Relaxed structures from a DFT study of H2O adsorbed on fluorinated bixbyite Y2O3(111), with 3.1 bridging F per nm²

They can include metastable forms and reference structures, such as a clean host or a free molecule. Learned potentials proposed many of the starting structures, and made any amorphous part.

A slab (F12H2O67Y48), relaxed in r2SCAN+rVV10 with the first 43 atoms held:
129
Lattice="14.9658 0 0 -7.4829 12.9608 0 0 0 26" pbc="T T F"
F 4.047 0.017 5.001
F 12.923 3.493 5
F 5.474 9.456 5.006
F 0.049 6.609 5.212
F -1.782 9.61 5.212
F 1.732 9.696 5.212
O 3.622 6.319 5.573
O -3.82 6.661 5.574
O 0.197 12.935 5.573
O 10.936 0.109 5.799
O 9.258 3.16 5.781
O 2.113 3.43 5.799
O 5.593 3.358 5.781
O 7.597 6.435 5.781
O 9.4 9.412 5.8
Y -1.974 5.538 6.064
Y 3.67 8.479 6.064
Y -1.698 11.896 6.064
Y 3.773 2.04 6.223
Y 7.346 2.067 6.154
Y 11.31 2.242 6.223
Y 9.499 5.325 6.154
Y 5.602 5.561 6.154
Y 7.366 8.671 6.223
Y 0 8.637 6.348
Y 1.764 5.469 6.401
Y -3.626 8.694 6.401
Y 1.86 11.75 6.401
Y 0.272 2.369 6.498
Y -5.563 11.536 6.499
Y 5.291 12.004 6.497
O 1.866 0.789 6.745
O 13.347 1.215 6.743
O 7.237 10.947 6.746
O 5.519 0.789 7.097
O 11.52 4.381 7.097
O -0.263 4.499 7.071
O 5.409 7.783 7.095
O 3.713 10.479 7.072
O -3.451 10.934 7.072
O -1.658 7.551 7.281
O 1.77 7.746 7.28
O -0.112 10.617 7.281
O 7.582 2.324 8.294
O 5.706 5.234 8.295
O 9.17 5.408 8.299
O 11.045 1.953 8.458
O 3.65 2.417 8.456
O 7.753 8.588 8.461
O 2.036 5.14 8.61
O -4.037 8.625 8.619
O 2.009 12.151 8.616
O 0.25 2.141 8.719
O -5.748 11.666 8.722
O 5.492 12.101 8.724
Y 2.118 0.929 9.098
Y 13.098 1.364 9.094
Y 7.23 10.66 9.099
Y 5.637 1.333 9.184
Y 10.996 4.218 9.189
Y 5.818 7.412 9.187
Y 0.007 4.318 9.299
Y 7.485 4.322 9.346
Y -3.736 10.794 9.305
Y 3.724 10.799 9.316
Y 9.151 1.234 9.443
Y 3.977 4.415 9.441
Y 1.876 7.26 9.495
Y 9.326 7.31 9.451
Y -2.118 7.707 9.509
Y 0.262 10.949 9.512
O 1.973 9.481 9.85
O -0.253 6.488 9.875
O -1.723 9.935 9.887
O 4.03 0.009 9.997
O 12.946 3.483 9.993
O 5.469 9.469 10.001
O 7.216 0.072 10.162
O 11.311 6.223 10.171
O 3.932 6.668 10.158
O 5.794 3.222 10.364
O 9.283 3.407 10.371
O 7.378 6.335 10.371
O 13.193 0.881 11.33
O 1.649 1.086 11.329
O 7.603 10.982 11.331
O 9.575 0.853 11.523
O 0.28 4.151 11.532
O 3.449 4.226 11.524
O 9.436 7.854 11.535
O -4.01 10.639 11.54
O 3.712 11.112 11.58
O 1.637 7.368 11.829
O -1.857 7.853 11.849
O 0.28 10.695 11.853
Y -0.271 6.266 12.097
Y 2.179 9.511 12.119
Y -1.889 10.069 12.106
Y -1.747 3.171 12.198
Y 5.615 9.854 12.205
Y -3.865 12.893 12.203
Y 7.484 12.956 12.26
Y 7.596 0.006 12.392
Y 3.665 6.354 12.395
Y -3.776 6.611 12.408
Y 11.319 0.188 12.543
Y 9.372 3.083 12.521
Y 5.458 3.305 12.514
Y 7.621 6.578 12.522
Y 1.971 3.081 12.555
Y 9.179 9.708 12.557
O -2.105 5.212 12.801
O 4.059 8.485 12.796
O -1.914 12.192 12.8
O 7.369 2.216 12.867
O 9.381 5.288 12.884
O 5.711 5.465 12.882
O 11.368 2.337 13.045
O 3.809 1.954 13.061
O 7.28 8.683 13.065
F -0.052 2.03 13.399
F 5.742 11.901 13.409
F -5.697 11.985 13.402
F 2.068 5.119 13.636
F -4.058 8.61 13.634
F 1.974 12.489 13.836
O 1.867 10.009 14.47
H 1.894 11 14.458
H 2.603 9.708 15.011

A slab (F12H2O67Y48), relaxed in r2SCAN+rVV10 with the first 43 atoms held:
129
Lattice="14.9658 0 0 -7.4829 12.9608 0 0 0 26" pbc="T T F"
F 4.047 0.017 5.001
F 12.923 3.493 5
F 5.474 9.456 5.006
F 0.049 6.609 5.212
F -1.782 9.61 5.212
F 1.732 9.696 5.212
O 3.622 6.319 5.573
O -3.82 6.661 5.574
O 0.197 12.935 5.573
O 10.936 0.109 5.799
O 9.258 3.16 5.781
O 2.113 3.43 5.799
O 5.593 3.358 5.781
O 7.597 6.435 5.781
O 9.4 9.412 5.8
Y -1.974 5.538 6.064
Y 3.67 8.479 6.064
Y -1.698 11.896 6.064
Y 3.773 2.04 6.223
Y 7.346 2.067 6.154
Y 11.31 2.242 6.223
Y 9.499 5.325 6.154
Y 5.602 5.561 6.154
Y 7.366 8.671 6.223
Y 0 8.637 6.348
Y 1.764 5.469 6.401
Y -3.626 8.694 6.401
Y 1.86 11.75 6.401
Y 0.272 2.369 6.498
Y -5.563 11.536 6.499
Y 5.291 12.004 6.497
O 1.866 0.789 6.745
O 13.347 1.215 6.743
O 7.237 10.947 6.746
O 5.519 0.789 7.097
O 11.52 4.381 7.097
O -0.263 4.499 7.071
O 5.409 7.783 7.095
O 3.713 10.479 7.072
O -3.451 10.934 7.072
O -1.658 7.551 7.281
O 1.77 7.746 7.28
O -0.112 10.617 7.281
O 7.581 2.315 8.31
O 5.707 5.231 8.3
O 9.161 5.387 8.31
O 11.035 1.941 8.463
O 3.649 2.425 8.457
O 7.766 8.573 8.458
O 2.029 5.165 8.607
O -4.044 8.615 8.621
O 1.998 12.148 8.611
O 0.254 2.146 8.717
O -5.746 11.67 8.718
O 5.51 12.098 8.709
Y 2.118 0.934 9.097
Y 13.099 1.356 9.095
Y 7.238 10.652 9.091
Y 5.644 1.33 9.197
Y 10.977 4.187 9.196
Y 5.83 7.405 9.186
Y -0.002 4.332 9.284
Y -3.739 10.794 9.3
Y 3.743 10.802 9.29
Y 7.491 4.304 9.375
Y 3.955 4.438 9.419
Y 9.144 1.213 9.476
Y 1.863 7.307 9.508
Y 9.332 7.294 9.463
Y -2.12 7.691 9.511
Y 0.236 10.949 9.508
O -0.239 6.498 9.882
O 1.984 9.529 9.882
O -1.747 9.916 9.883
O 4.033 0.016 10.005
O 12.942 3.478 9.973
O 5.497 9.452 9.982
O 7.218 0.058 10.205
O 11.307 6.198 10.174
O 3.917 6.702 10.158
O 5.755 3.241 10.367
O 9.275 3.365 10.432
O 7.384 6.322 10.389
O 13.21 0.858 11.322
O 1.647 1.095 11.327
O 7.625 10.967 11.328
O 0.27 4.147 11.497
O 3.383 4.283 11.518
O -4.027 10.662 11.526
O 3.837 11.141 11.479
O 9.572 0.781 11.551
O 9.454 7.824 11.561
O 1.616 7.477 11.842
O -1.857 7.821 11.841
O 0.207 10.636 11.832
Y -0.235 6.266 12.114
Y 2.218 9.674 12.13
Y -1.95 10.029 12.115
Y -1.729 3.159 12.167
Y 5.647 9.852 12.186
Y -3.84 12.906 12.213
Y 7.49 12.944 12.253
Y 3.603 6.462 12.386
Y -3.755 6.574 12.406
Y 1.906 3.084 12.54
Y 5.27 3.441 12.46
Y 7.638 6.557 12.536
Y 0.207 12.795 12.482
Y 11.31 0.12 12.583
Y 9.445 2.992 12.626
Y 9.191 9.703 12.552
O 7.164 2.297 12.793
O -2.078 5.197 12.807
O 4.028 8.566 12.805
O -1.902 12.168 12.843
O 9.394 5.233 12.924
O 5.646 5.551 12.885
O 11.436 2.302 13.011
O 3.753 1.994 13.073
O 7.301 8.665 13.062
F -0.048 2.03 13.397
F 5.771 11.884 13.414
F -5.677 11.986 13.398
F 2.151 11.614 13.486
F 1.897 5.204 13.556
F -3.951 8.677 13.577
H 7.401 2.04 13.713
O 8.82 1.208 14.188
H 9.157 0.922 15.038
